Relaxed crystal structures

BaRuGe (Cmcm), relaxed in r2SCAN:
{"group": "Cmcm", "cell": {"a": 4.378, "b": 19.377, "c": 4.398}, "sites": [["Ba", "4c", 0, 0.3815, 0.25], ["Ge", "4c", 0, 0.1932, 0.25], ["Ru", "4c", 0, 0.7501, 0.25]]}

KIrGe (Cmcm), relaxed in r2SCAN:
{"group": "Cmcm", "cell": {"a": 4.145, "b": 20.805, "c": 4.165}, "sites": [["K", "4c", 0, 0.3887, 0.25], ["Ge", "4c", 0, 0.1873, 0.25], ["Ir", "4c", 0, 0.7502, 0.25]]}

RbIrGe (Cmcm), relaxed in r2SCAN:
{"group": "Cmcm", "cell": {"a": 4.161, "b": 23.213, "c": 4.164}, "sites": [["Rb", "4c", 0, 0.3846, 0.25], ["Ge", "4c", 0, 0.194, 0.25], ["Ir", "4c", 0, 0.75, 0.25]]}

CsIrGe (Cmcm), relaxed in r2SCAN:
{"group": "Cmcm", "cell": {"a": 4.16, "b": 26.023, "c": 4.161}, "sites": [["Cs", "4c", 0, 0.379, 0.25], ["Ge", "4c", 0, 0.1998, 0.25], ["Ir", "4c", 0, 0.75, 0.25]]}

CsIr2Ge2 (I4/mmm), relaxed in r2SCAN:
{"group": "I4/mmm", "cell": {"a": 4.133, "c": 14.645}, "sites": [["Cs", "2a", 0, 0, 0], ["Ir", "4d", 0, 0.5, 0.25], ["Ge", "4e", 0, 0, 0.3375]]}

LaRuGe (Cmcm), relaxed in r2SCAN:
{"group": "Cmcm", "cell": {"a": 4.256, "b": 14.261, "c": 4.391}, "sites": [["La", "4c", 0, 0.4015, 0.25], ["Ge", "4c", 0, 0.1596, 0.25], ["Ru", "4c", 0, 0.7518, 0.25]]}

CsIrGe (I4/mmm), relaxed in r2SCAN:
{"group": "I4/mmm", "cell": {"a": 4.164, "c": 26.032}, "sites": [["Cs", "4e", 0, 0, 0.1213], ["Ir", "4d", 0, 0.5, 0.25], ["Ge", "4e", 0, 0, 0.3001]]}

CsIrGe (P63/mmc), relaxed in r2SCAN:
{"group": "P6_3/mmc", "cell": {"a": 4.103, "c": 12.242}, "sites": [["Cs", "2a", 0, 0, 0], ["Ir", "2c", "1/3", "2/3", 0.25], ["Ge", "2d", "1/3", "2/3", 0.75]]}
